Relaxed structures: amorphous SiO2/HfO2 with an oxide layer of 75% Ti and 25% Ba

Each slab has the added oxide between SiO2 below and HfO2 above. Learned potentials melted, quenched and relaxed it. DFT then relaxed only its middle, for up to 12 steps.

A slab (Ba2Hf24O110Si24Ti6), relaxed in r2SCAN:
166
Lattice="10.5 0 0 0 10.5 0 0 0 29" pbc="T T F"
O 1.002 2.716 5.228
O 2.278 7.878 5.25
O 2.104 0.169 5.291
O 9.487 4.816 5.346
O 1.642 5.239 5.357
O 3.65 2.209 5.494
O 10.461 9.365 5.553
Si 2.14 1.703 5.843
Si 0.465 4.179 5.771
Si 1.547 9.244 5.832
O 4.192 6.049 5.936
O 9.032 7.354 5.936
O 7.857 9.764 5.899
O 6.905 5.936 5.994
Si 2.596 6.413 5.955
O 5.622 3.816 6.092
Si 8.516 5.862 6.207
O 6.033 1.217 6.265
Si 4.952 2.414 6.441
Si 9.152 8.893 6.364
Si 5.515 5.344 6.608
Si 6.982 0.121 6.967
O 0.287 3.91 7.361
O 1.738 9.137 7.436
O 2.01 1.713 7.479
O 2.138 6.531 7.51
O 8.753 5.523 7.771
O 6.092 9.52 7.797
O 8.085 0.843 7.951
O 4.447 2.524 7.992
O 9.304 9.105 8
O 5.449 5.414 8.244
Si 2.284 7.912 8.332
O 3.814 0.083 8.359
Si 3.244 1.565 8.521
Si 9.769 4.477 8.461
O 3.886 8.082 8.581
Si 4.805 9.402 8.768
Si 8.94 10.368 8.939
O 8.817 3.308 9.098
O 1.265 7.729 9.536
O 10.275 0.409 9.73
O 0.061 5.1 9.711
Si 5.308 5.076 9.822
O 2.824 2 10.005
O 3.844 4.388 10.03
O 6.589 4.192 10.241
O 7.948 10.06 10.2
O 5.246 9.5 10.317
Si 8.018 3.509 10.498
Si 2.971 3.353 10.89
O 5.319 6.307 10.864
O 7.597 2.074 11.107
Si 1.042 7.733 11.109
Si 0.034 10.435 11.277
O 1.457 3.87 11.362
Si 0.08 4.862 11.37
Si 7.84 0.553 11.488
O 9.045 4.261 11.522
O 10.365 8.817 11.463
O 2.44 8.313 11.673
O 1.511 0.261 11.803
O 0.504 6.397 11.778
Si 5.388 9.512 11.921
O 9.304 0.469 12.235
O 6.593 0.041 12.377
O 3.539 3.146 12.374
Si 5.314 6.523 12.495
O 4.032 10.194 12.527
O 5.768 8.106 12.579
Si 2.482 9.668 12.582
O 3.824 6.402 13.149
Ti 1.937 3.656 13.44
O 0.273 4.544 13.37
O 6.292 5.558 13.353
O 1.664 1.98 13.934
O 1.978 9.337 14.038
Ba 4.553 1.719 14.473
Ba 9.787 8.741 14.501
O 2.804 4.37 14.832
O 8.329 4.891 14.87
Ti 3.632 6.067 14.958
Ti 10.062 4.929 15.171
Ti 6.563 5.172 15.239
O 2.678 7.351 15.538
O 4.809 9.899 15.495
O 5.669 3.694 15.599
O 5.327 6.627 15.614
O 10.489 6.632 15.607
Ti 1.089 1.548 15.665
O 10.372 0.28 15.765
O 0.236 3.322 15.85
Ti 3.162 9.264 15.752
O 2.573 0.471 15.909
O 6.715 5.33 17.332
O 4.152 1.791 17.423
O 9.38 5.126 17.398
O 9.32 8.7 17.394
O 6.603 1.634 17.494
O 4.131 5.202 17.493
O 3.979 8.691 17.462
O 6.514 8.709 17.55
O 1.348 8.766 17.451
O 1.355 1.778 17.576
O 9.399 1.724 17.712
O 1.346 5.214 17.653
Hf 0.08 6.93 17.738
Hf 5.292 3.456 17.754
Hf 5.277 6.976 17.793
Hf 5.315 10.47 17.773
Hf 10.432 10.403 17.901
Hf 0.024 3.476 17.986
Hf 7.911 1.704 19.044
Hf 7.96 5.22 18.992
Hf 7.915 8.664 19.002
Hf 2.771 1.735 19.053
Hf 2.745 5.222 19.057
Hf 2.633 8.711 19.059
O 9.089 6.933 19.178
O 3.835 10.471 19.2
O 3.855 3.46 19.274
O 3.835 6.994 19.265
O 9.006 10.379 19.325
O 6.534 3.513 19.389
O 9.04 3.525 19.386
O 6.542 6.904 19.45
O 1.342 3.432 19.543
O 1.29 7.039 19.467
O 1.288 10.463 19.482
O 6.51 10.453 19.47
O 2.436 1.719 21.162
O 7.683 1.715 21.15
O 2.439 5.217 21.169
O 7.686 5.222 21.153
O 2.436 8.712 21.162
O 7.684 8.714 21.157
O 5.156 1.708 21.351
O 10.412 1.718 21.352
O 5.161 5.211 21.359
O 10.413 5.214 21.356
O 5.16 8.708 21.357
O 10.411 8.716 21.35
Hf 6.272 3.46 21.634
Hf 1.03 6.965 21.647
Hf 6.278 6.961 21.645
Hf 1.027 10.465 21.642
Hf 6.274 10.46 21.64
Hf 1.029 3.466 21.651
Hf 3.692 1.707 22.747
Hf 8.939 1.715 22.736
Hf 8.939 5.214 22.739
Hf 3.692 8.707 22.748
Hf 8.942 8.715 22.739
Hf 3.695 5.208 22.752
O 2.4 3.459 23.126
O 7.647 3.467 23.102
O 2.4 6.967 23.124
O 7.649 6.966 23.118
O 2.4 10.464 23.113
O 7.648 10.471 23.108
O 4.843 3.454 23.169
O 10.087 3.463 23.172
O 4.843 6.957 23.175
O 10.089 6.967 23.166
O 4.843 10.457 23.172
O 10.089 10.465 23.165

A slab (Ba2Hf24O110Si24Ti6), relaxed in r2SCAN:
166
Lattice="10.5 0 0 0 10.5 0 0 0 29" pbc="T T F"
O 3.56 4.599 5.129
O 1.228 3.155 5.332
O 6.222 5.467 5.383
O 5.62 2.829 5.455
O 1.014 5.761 5.482
O 0.452 0.403 5.727
O 6.392 0.08 5.84
Si 5.069 4.354 5.776
Si 2.032 4.522 5.781
O 8.871 6.285 5.797
O 6.923 8.059 5.904
O 0.21 8.219 5.987
Si 7.275 6.494 6.138
Si 0.953 1.858 6.293
Si 10.4 6.647 6.283
Si 6.131 1.59 6.407
Si 7.186 9.444 6.719
Si 10.399 9.663 6.659
O 8.786 9.761 6.83
O 2.431 1.623 6.902
O 7.603 1.926 6.967
O 10.278 2.245 7.347
O 4.848 4.446 7.382
O 2.263 4.556 7.393
O 5.017 1.381 7.561
O 8.531 4.134 7.722
O 7.056 6.276 7.73
Si 8.781 2.547 7.854
O 0.083 6.417 7.893
Si 3.51 1.493 8.095
O 0.661 9.747 8.105
O 6.623 9.384 8.254
Si 3.548 4.322 8.352
Si 7.683 5.137 8.661
O 3.064 0.186 8.904
O 3.448 2.837 8.999
O 8.596 1.703 9.181
O 3.656 5.637 9.288
O 2.404 8.114 9.304
Si 1.851 9.649 9.254
Si 10.125 6.633 9.438
O 6.805 4.265 9.721
O 8.713 5.897 9.653
Si 6.074 9.067 9.752
O 9.878 8.186 9.947
Si 3.482 7.084 10.015
O 4.889 7.942 9.952
O 5.71 0.029 10.328
O 0.721 5.925 10.359
O 7.344 8.522 10.603
Si 8.82 1.59 10.73
O 1.452 10.117 10.794
Si 8.853 8.895 10.998
O 10.014 2.593 11.103
O 8.999 0.039 11.165
Si 6.74 3.74 11.278
O 3.482 1.206 11.408
O 7.464 2.179 11.44
Ti 5.242 1.341 11.511
O 5.243 3.198 11.491
O 2.905 6.617 11.483
Si 1.475 5.863 11.804
Si 2.199 0.442 12.012
O 1.327 4.269 12.199
Si 0.367 2.961 12.445
O 7.38 4.654 12.398
O 9.121 8.391 12.503
O 1.273 1.604 12.657
O 0.668 6.761 12.875
O 5.638 0.637 13.151
O 2.759 10.08 13.27
Si 9.833 7.364 13.54
O 9.985 3.025 13.77
Ba 8.323 0.955 14.104
O 8.841 6.172 14.055
O 3.068 5.166 14.197
Ti 4.293 0.009 14.265
Ti 7.333 4.906 14.306
O 5.745 5.741 14.388
O 6.863 3.18 14.765
O 9.995 8.121 14.956
O 5.015 9.104 15.047
Si 4.302 5.454 15.112
O 4.17 1.388 15.425
Ba 1.644 3.571 15.367
Ti 9.167 6.762 16.041
O 7.831 5.389 16.182
O 4.174 6.693 16.205
O 7.205 0.963 16.343
Hf 5.732 2.447 16.27
O 4.412 4.228 16.262
O 0.146 5.741 16.331
O 7.38 8.028 16.256
Ti 5.652 8.033 16.412
O 6.416 3.627 17.797
O 2.146 4.3 17.914
O 5.242 9.156 17.859
O 9.16 6.846 18.047
O 9.432 9.58 18.004
Hf 7.792 0.319 18.142
O 5.393 1.304 18.114
O 2.297 1.509 18.137
O 9.46 1.558 18.095
Hf 3.835 5.588 18.067
O 5.808 6.538 18.12
O 2.207 6.798 18.142
O 9.309 4.295 18.189
O 2.344 9.585 18.169
Hf 7.554 5.312 18.34
Hf 0.493 5.498 18.363
Hf 0.6 0.233 18.558
Ti 3.903 0.133 18.667
O 4.167 4.006 19.419
O 7.404 9.255 19.492
Hf 5.816 2.768 19.591
Hf 2.329 2.937 19.551
Hf 9.303 2.92 19.641
Hf 5.757 8.016 19.599
Hf 2.262 8.129 19.636
Hf 9.207 8.172 19.584
O 7.54 1.456 19.898
O 0.592 4.005 19.872
O 0.51 9.274 19.939
O 7.484 4.024 19.968
O 0.442 6.775 20.027
O 3.994 6.755 19.967
O 7.529 6.763 20.049
O 4.044 9.355 20.002
O 0.544 1.497 20.109
O 3.965 1.488 20.104
O 2.258 2.635 21.727
O 5.761 2.639 21.724
O 9.252 2.641 21.729
O 2.274 7.884 21.72
O 5.768 7.888 21.72
O 9.26 7.889 21.727
O 2.263 0.109 21.916
O 5.767 0.112 21.915
O 9.265 0.111 21.919
O 2.267 5.357 21.92
O 5.767 5.359 21.923
O 9.266 5.363 21.93
Hf 0.514 1.225 22.21
Hf 4.015 1.226 22.205
Hf 7.515 1.23 22.207
Hf 0.519 6.472 22.21
Hf 4.018 6.475 22.207
Hf 7.515 6.478 22.212
Hf 2.264 3.889 23.313
Hf 5.763 3.889 23.312
Hf 9.262 3.89 23.317
Hf 2.269 9.137 23.305
Hf 5.768 9.14 23.305
Hf 9.266 9.142 23.31
O 0.508 2.593 23.683
O 4.014 2.595 23.68
O 7.508 2.597 23.685
O 0.518 5.035 23.742
O 4.013 5.038 23.738
O 7.513 5.04 23.742
O 0.524 7.843 23.677
O 4.022 7.846 23.678
O 7.512 7.848 23.684
O 0.516 10.284 23.736
O 4.016 10.288 23.73
O 7.518 10.291 23.733

A slab (Ba2Hf24O110Si24Ti6), relaxed in r2SCAN:
166
Lattice="10.5 0 0 0 10.5 0 0 0 29" pbc="T T F"
O 8.038 7.598 5.342
O 1.297 8.131 5.428
O 9.515 9.741 5.365
O 1.614 5.299 5.545
O 1.598 0.231 5.592
O 8.597 4.931 5.728
O 2.584 2.646 5.841
O 6.602 9.758 5.821
Si 0.568 9.525 5.925
Si 8.099 9.102 5.972
O 4.185 0.449 6.303
O 0.085 3.268 6.34
Si 1.607 3.85 6.349
Si 8.619 6.443 6.306
Si 1.216 6.733 6.268
Si 2.69 1.112 6.424
O 10.165 6.702 6.708
Si 9.147 3.828 6.803
O 7.977 2.748 6.969
Si 5.559 10.349 6.961
O 2.138 6.81 7.603
O 8.351 9.051 7.584
O 0.426 9.484 7.551
O 6.371 1.012 7.708
O 7.773 6.522 7.679
O 2.039 4.202 7.868
O 2.243 1.185 7.994
O 9.152 0.88 8.169
Si 7.746 1.691 8.165
O 5.19 9.317 8.193
O 9.245 4.48 8.311
Si 9.56 9.828 8.339
Si 2.451 5.575 8.616
O 6.657 4.666 8.938
Si 8.066 5.465 8.859
O 4.051 5.562 8.861
Si 1.921 1.066 9.564
O 7.679 2.232 9.692
Si 5.287 4.981 9.709
Si 5.58 9.779 9.743
O 9.675 9.422 9.889
O 0.55 1.825 10.012
O 7.118 9.388 10.048
O 5.355 0.857 10.117
O 1.692 5.748 10.057
O 3.033 2.002 10.209
O 8.419 6.206 10.203
O 4.964 3.578 10.415
O 1.906 10.15 10.426
O 5.649 6.19 10.728
Si 4.508 2.075 10.788
O 4.709 9.004 10.842
Si 8.453 9.42 10.966
Ti 8.032 2.01 11.469
Si 0.613 2.363 11.557
Si 1.247 5.35 11.586
O 1.404 3.742 11.719
Si 8.771 6.53 11.734
O 8.386 0.238 11.893
O 10.209 5.831 11.896
O 8.672 8.134 11.908
O 9.615 2.675 12.048
Si 1.726 10.073 12.075
Si 5.853 6.277 12.308
O 4.44 1.971 12.38
O 1.265 1.136 12.465
O 6.87 2.842 12.48
Si 4.642 9.089 12.459
O 7.469 6.059 12.669
O 3.11 9.529 12.738
O 2.161 5.961 12.766
O 4.997 5.071 12.927
O 5.201 7.621 12.916
O 0.647 9.159 12.876
O 5.538 10.109 13.338
Ti 5.245 3.312 13.382
O 3.515 3.595 14.26
Ti 3.056 5.455 14.403
Ti 0.815 7.874 14.364
O 10.008 6.773 14.455
Ba 10.144 0.591 14.787
O 2.553 7.322 14.888
Si 5.321 10.486 14.932
O 6.171 3.598 14.963
O 8.867 2.821 15.068
O 4.162 1.07 15.205
O 4.598 6.039 15.337
O 6.734 0.699 15.406
Ba 7.941 5.828 15.564
O 5.052 9.02 15.648
Ti 7.352 2.454 15.716
O 2.069 4.848 15.853
O 0.603 8.816 15.885
Hf 3.187 2.664 16.015
O 1.412 1.83 16.116
Ti 3.993 7.519 16.132
O 4.72 2.784 17.452
O 7.552 2.895 17.552
O 2.491 7.146 17.564
O 7.69 7.409 17.618
O 10.209 0.069 17.69
O 4.978 7.223 17.67
Hf 1.284 5.201 17.773
O 2.361 3.356 17.899
O 2.2 10.405 17.915
O 4.941 10.382 17.916
O 7.45 10.43 17.944
O 10.39 6.65 18.026
Hf 0.931 8.765 17.957
O 10.311 3.806 18.081
Hf 0.979 1.673 18.158
Hf 6.227 8.75 18.233
Hf 6.07 1.504 18.296
Hf 8.781 7.053 19.239
Hf 8.719 3.34 19.253
Hf 3.707 6.899 19.339
Hf 8.908 10.47 19.318
Hf 3.759 3.428 19.369
O 4.694 5.142 19.438
O 10.012 8.745 19.426
Hf 3.554 10.349 19.407
O 9.976 1.72 19.567
O 2.125 5.295 19.643
O 8.028 5.188 19.665
O 4.805 8.634 19.729
O 2.236 1.643 19.802
O 4.791 1.674 19.803
O 7.462 1.716 19.829
O 2.227 8.623 19.751
O 7.498 8.668 19.843
O 3.396 3.431 21.458
O 8.648 3.431 21.462
O 3.399 6.931 21.455
O 8.65 6.93 21.46
O 3.398 10.431 21.456
O 8.649 10.431 21.46
O 0.87 10.431 21.648
O 0.869 3.432 21.653
O 6.119 3.429 21.652
O 0.87 6.931 21.652
O 6.123 6.93 21.651
O 6.121 10.431 21.652
Hf 1.984 1.682 21.939
Hf 7.236 1.681 21.945
Hf 1.984 5.182 21.939
Hf 7.235 5.179 21.943
Hf 1.986 8.681 21.937
Hf 7.237 8.68 21.942
Hf 4.648 3.428 23.043
Hf 9.899 3.43 23.046
Hf 4.649 6.929 23.039
Hf 9.9 6.931 23.045
Hf 4.649 10.429 23.042
Hf 9.901 10.429 23.043
O 3.353 1.682 23.414
O 8.605 1.683 23.419
O 3.352 5.185 23.413
O 8.603 5.182 23.418
O 3.354 8.684 23.412
O 8.604 8.683 23.417
O 0.547 1.679 23.466
O 5.795 1.68 23.469
O 0.546 5.181 23.467
O 5.794 5.178 23.465
O 0.547 8.681 23.465
O 5.795 8.679 23.465

A slab (Ba2Hf24O110Si24Ti6), relaxed in r2SCAN:
166
Lattice="10.5 0 0 0 10.5 0 0 0 29" pbc="T T F"
O 6.117 7.909 5.214
O 3.55 8.438 5.152
O 0.806 8.001 5.346
O 8.722 7.001 5.385
O 2.307 5.9 5.593
O 5.354 0.035 5.811
Si 2.321 7.546 5.774
Si 4.986 8.916 5.839
O 6.654 5.325 5.854
Si 7.18 6.887 5.944
O 6.625 2.439 6.216
Si 10.06 7.42 6.25
Si 6.469 0.862 6.736
O 7.717 10.283 6.68
O 0.992 3.598 6.787
Si 6.401 3.985 6.797
Si 1.484 5.181 6.842
O 0.138 6.085 7.011
O 9.618 8.591 7.302
O 4.889 4.062 7.366
O 7.299 7.582 7.43
O 2.421 7.739 7.389
O 4.834 8.659 7.445
Si 8.091 9.01 7.667
O 7.447 4.266 7.996
Si 1.266 2.675 8.122
O 2.571 5.163 8.068
O 0.709 1.144 8.234
Si 3.432 8.661 8.239
O 2.777 10.134 8.232
O 2.889 2.609 8.313
O 6.251 1.048 8.361
Si 3.678 4.028 8.433
Si 1.445 10.495 9.128
O 8.005 9.172 9.246
O 0.767 3.463 9.514
O 0.105 9.652 9.534
Si 7.507 4.267 9.594
Si 6.956 1.265 9.835
O 3.397 8.259 9.795
O 4.224 4.314 9.926
O 8.57 0.935 10.041
O 9.012 4.507 10.042
O 6.788 5.643 9.993
O 6.871 2.866 10.167
Si 9.135 9.897 10.152
O 2.166 0.008 10.605
Si 10.447 4.266 10.678
O 6.146 0.206 10.752
O 5.899 7.933 10.82
Si 2.88 9.117 11.093
O 0.567 5.702 11.187
Si 6.455 6.487 11.309
Si 4.05 4.799 11.473
O 3.075 6.076 11.545
O 9.099 9.219 11.615
Si 5.782 9.373 11.596
O 1.739 8.202 11.853
O 10.207 3.398 12.03
O 4.199 9.474 11.965
O 5.428 5.466 12.072
Si 1.651 6.552 12.08
O 3.355 3.609 12.309
O 7.761 6.838 12.254
Si 8.223 8.382 12.734
O 6.792 9.158 12.848
O 2.651 0.831 13.196
O 8.23 1.896 13.17
O 5.766 0.902 13.425
Si 9.64 2.675 13.372
Ti 2.441 2.594 13.551
O 1.429 6.395 13.684
O 0.393 1.792 13.87
Si 6.881 1.874 14.13
O 9.078 8.256 14.05
Ti 4.198 0.5 14.228
O 6.178 3.337 14.158
Ba 0.807 9.641 14.321
O 3.541 9.255 14.505
O 9.419 3.631 14.699
O 1.652 3.824 14.73
O 3.777 2.345 14.782
Ba 8.294 6.023 15.178
Ti 2.086 5.762 15.338
O 3.786 5.216 15.356
O 7.186 1.367 15.637
Ti 5.026 3.806 15.568
Ti 0.316 3.028 15.862
O 4.778 0.303 16.04
O 6.412 4.759 16.203
O 5.913 7.87 16.231
O 0.856 1.248 16.337
O 2.152 7.648 16.285
Hf 4.179 8.822 16.285
O 0.785 5.076 16.469
O 4.981 3 17.332
Hf 6.332 0.882 17.412
O 10.107 3.25 17.605
O 7.94 6.17 17.9
O 2.806 9.616 17.852
O 7.787 9.859 17.891
O 5.337 9.521 17.983
O 7.456 2.571 18.11
O 2.649 6.088 18.127
Hf 1.375 0.705 18.175
O 2.216 2.727 18.152
Hf 6.454 4.407 18.184
O 5.401 6.195 18.172
Ti 1.62 7.837 18.171
Hf 6.545 7.865 18.192
O 0.306 9.303 18.395
Hf 1.191 4.56 18.464
O 0.246 6.654 18.643
O 5.054 1.087 19.228
O 10.287 1.1 19.305
Hf 3.825 2.685 19.417
Hf 8.995 2.696 19.412
Hf 9.031 9.888 19.432
Hf 9.065 6.089 19.552
Hf 4.011 6.15 19.585
Hf 4.068 9.735 19.555
O 5.035 4.276 19.677
O 10.252 4.39 19.837
O 5.17 7.968 19.844
O 2.594 0.849 19.943
O 7.747 4.474 19.922
O 2.562 7.99 19.874
O 8.101 7.979 19.867
O 2.553 4.462 20.044
O 7.912 0.955 20.063
O 3.736 2.706 21.64
O 8.986 2.703 21.638
O 3.737 6.194 21.638
O 8.986 6.2 21.637
O 3.74 9.695 21.634
O 8.992 9.697 21.637
O 1.207 2.698 21.829
O 6.457 2.7 21.832
O 1.208 6.197 21.829
O 6.458 6.198 21.834
O 1.212 9.698 21.836
O 6.463 9.696 21.826
Hf 2.324 0.95 22.119
Hf 7.575 0.95 22.114
Hf 2.327 4.449 22.12
Hf 7.576 4.449 22.12
Hf 2.327 7.947 22.116
Hf 7.578 7.947 22.12
Hf 4.989 2.698 23.225
Hf 10.238 2.698 23.223
Hf 4.989 6.196 23.226
Hf 10.24 6.197 23.223
Hf 4.992 9.695 23.218
Hf 10.239 9.697 23.225
O 0.883 0.95 23.647
O 6.133 0.945 23.639
O 3.692 0.951 23.589
O 8.94 0.952 23.591
O 0.887 4.446 23.646
O 6.137 4.445 23.65
O 3.693 4.455 23.599
O 8.944 4.455 23.596
O 0.888 7.945 23.646
O 3.696 7.949 23.588
O 6.138 7.95 23.646
O 8.946 7.95 23.595

A slab (Ba2Hf24O110Si24Ti6), relaxed in r2SCAN:
166
Lattice="10.5 0 0 0 10.5 0 0 0 29" pbc="T T F"
O 10.174 3.996 5.179
O 0.719 6.55 5.247
O 10.313 9.225 5.34
O 7.575 3.194 5.481
O 9.475 1.37 5.57
O 2.319 4.42 5.558
O 6.128 1.006 5.657
O 4.923 3.544 5.832
Si 0.816 5 5.811
Si 9.132 2.937 5.888
Si 0.765 8.012 5.951
O 2.261 8.677 6.011
O 4.152 6.164 6.1
Si 10.264 0.127 6.224
Si 6.217 2.586 6.158
O 5.412 8.695 6.234
Si 3.755 4.588 6.33
O 3.888 0.28 6.41
O 1.303 0.606 6.44
Si 5.433 10.312 6.551
Si 2.505 10.096 6.813
Si 4.936 7.294 6.976
O 0.504 5.069 7.409
O 6.242 6.45 7.423
O 9.269 3.171 7.492
O 0.287 7.834 7.495
O 9.679 10.195 7.687
O 6.409 2.52 7.783
O 8.171 8.088 7.845
O 3.454 4.271 7.894
O 6.099 10.469 8.034
Si 9.619 8.668 8.245
Si 9.75 4.507 8.277
O 4.032 7.667 8.28
O 8.523 5.543 8.403
Si 7.463 6.754 8.416
O 2.544 9.824 8.405
O 1.899 2.347 8.684
Si 6.594 1.3 8.845
Si 3.432 3.007 8.98
Si 3.064 8.531 9.224
O 4.627 2.018 9.318
O 10.412 4.028 9.679
O 1.86 7.568 9.673
O 9.885 8.534 9.836
O 6.967 6.9 9.937
Si 1.185 3.066 9.966
O 7.413 1.16 10.142
O 2.72 3.693 10.426
O 3.678 9.13 10.614
Si 0.679 8.005 10.684
O 0.894 2.269 11.313
Si 7.05 6.323 11.491
O 0.362 6.668 11.491
O 5.923 5.135 11.601
O 1.22 9.257 11.576
O 8.502 5.552 11.74
Ba 6.106 9.699 11.76
Si 2.764 9.672 11.914
O 3.015 0.78 12.006
Ti 2.695 2.542 12.201
Si 9.816 6.044 12.55
O 6.861 7.522 12.467
O 4.352 3.229 12.567
Ba 9.087 1.989 12.71
Si 5.421 4.385 12.944
O 3.374 9.059 13.22
O 10.448 4.734 13.295
O 7.779 0.022 13.564
O 9.55 7.231 13.611
O 1.822 3.026 13.726
O 6.737 3.706 13.653
O 4.826 5.431 14.033
Si 1.107 4.346 14.415
O 5.516 9.602 14.405
O 2.128 5.604 14.57
Si 7.018 9.905 14.824
Si 7.403 3.959 15.14
O 9.997 0.63 15.161
O 8.46 2.746 15.218
O 8.067 5.438 15.22
Ti 8.729 7.138 15.202
Hf 3.662 9.34 15.223
O 1.879 8.445 15.307
Ti 3.72 5.593 15.442
O 7.568 8.467 15.425
O 2.216 0.47 15.582
O 3.605 3.735 15.771
O 0.492 3.943 15.829
O 4.408 7.4 15.944
O 4.551 0.726 16.113
Hf 0.66 9.693 16.099
O 7.106 0.425 16.154
Ti 3.212 2.011 16.234
Ti 8.833 1.237 16.326
O 6.354 3.829 16.341
O 10.049 7.764 16.322
O 9.339 10.113 17.436
O 1.939 2.321 17.55
O 4.215 5.598 17.655
O 1.616 5.706 17.703
O 4.052 9.29 17.679
O 9.448 2.409 17.757
Hf 0.49 3.893 17.837
Hf 5.255 7.516 17.83
Hf 5.51 0.353 17.884
O 4.525 2.313 17.95
O 9.593 5.525 17.86
O 1.268 9.084 17.925
Hf 5.594 4.127 18.118
Hf 0.37 7.225 18.113
O 6.669 6.094 18.33
O 6.605 9.03 18.315
O 7.26 1.009 18.835
Hf 8.425 9.626 19.085
O 7.225 3.741 19.246
Hf 8.306 5.526 19.325
Hf 2.919 5.674 19.335
Hf 2.76 9.289 19.345
Hf 2.971 2.169 19.377
Ti 8.56 2.249 19.435
O 1.825 3.924 19.491
O 9.287 7.622 19.489
O 1.929 0.537 19.638
O 4.338 7.454 19.646
O 4.481 0.441 19.718
O 1.753 7.387 19.671
O 9.662 3.914 19.806
O 4.386 4.117 19.828
O 9.52 0.654 19.876
O 3.218 2.283 21.431
O 8.468 2.285 21.436
O 3.209 5.769 21.434
O 8.459 5.769 21.436
O 3.216 9.273 21.433
O 8.468 9.273 21.434
O 0.492 2.275 21.626
O 5.743 2.278 21.629
O 0.486 5.771 21.631
O 5.735 5.777 21.635
O 0.492 9.269 21.623
O 5.738 9.274 21.63
Hf 4.628 0.527 21.918
Hf 9.879 0.521 21.916
Hf 4.622 4.025 21.921
Hf 9.869 4.021 21.922
Hf 4.622 7.524 21.922
Hf 9.874 7.52 21.919
Hf 1.959 2.274 23.014
Hf 7.21 2.277 23.019
Hf 1.954 5.769 23.018
Hf 7.206 5.774 23.022
Hf 1.958 9.27 23.014
Hf 7.208 9.274 23.016
O 0.811 0.52 23.441
O 3.25 0.526 23.383
O 6.062 0.525 23.444
O 8.502 0.526 23.383
O 0.804 4.021 23.448
O 3.246 4.023 23.392
O 8.496 4.025 23.397
O 0.807 7.522 23.446
O 3.246 7.522 23.389
O 8.498 7.522 23.387
O 6.055 4.025 23.45
O 6.057 7.529 23.451
